Relaxed crystal structures

BaHfSeS2 (Pnma), relaxed in r2SCAN:
{"group": "Pnma", "cell": {"a": 8.743, "b": 3.914, "c": 14.77}, "sites": [["Ba", "4c", 0.4253, 0.25, 0.8263], ["Hf", "4c", 0.1726, 0.25, 0.0609], ["S", "4c", 0.2906, 0.25, 0.2085], ["S", "4c", 0.1703, 0.25, 0.4992], ["Se", "4c", 0.0295, 0.25, 0.8933]]}

Ba3PN (Pnma), relaxed in r2SCAN:
{"group": "Pnma", "cell": {"a": 8.614, "b": 4.542, "c": 14.988}, "sites": [["P", "4c", 0.4254, 0.25, 0.8399], ["N", "4c", 0.1311, 0.25, 0.0683], ["Ba", "4c", 0.2839, 0.25, 0.2133], ["Ba", "4c", 0.1733, 0.25, 0.4968], ["Ba", "4c", 0.0404, 0.25, 0.8955]]}

BaHfSeS2 (Pnma), relaxed in r2SCAN:
{"group": "Pnma", "cell": {"a": 9.066, "b": 3.888, "c": 14.519}, "sites": [["Ba", "4c", 0.4433, 0.25, 0.8294], ["Hf", "4c", 0.1596, 0.25, 0.0539], ["Se", "4c", 0.2784, 0.25, 0.2142], ["S", "4c", 0.1787, 0.25, 0.4934], ["S", "4c", 0.0151, 0.25, 0.8996]]}

BaMg2N2 (Pnma), relaxed in r2SCAN:
{"group": "Pnma", "cell": {"a": 8.83, "b": 3.631, "c": 9.395}, "sites": [["Ba", "4c", 0.2563, 0.25, 0.3296], ["Mg", "4c", 0.0447, 0.25, 0.6098], ["Mg", "4c", 0.0998, 0.25, 0.0599], ["N", "4c", 0.3481, 0.25, 0.0362], ["N", "4c", 0.494, 0.25, 0.6518]]}

BaZn2N2 (Pnma), relaxed in r2SCAN:
{"group": "Pnma", "cell": {"a": 8.65, "b": 3.547, "c": 9.339}, "sites": [["Ba", "4c", 0.2536, 0.25, 0.3289], ["Zn", "4c", 0.0486, 0.25, 0.6097], ["Zn", "4c", 0.0978, 0.25, 0.0593], ["N", "4c", 0.3502, 0.25, 0.0404], ["N", "4c", 0.4877, 0.25, 0.6534]]}
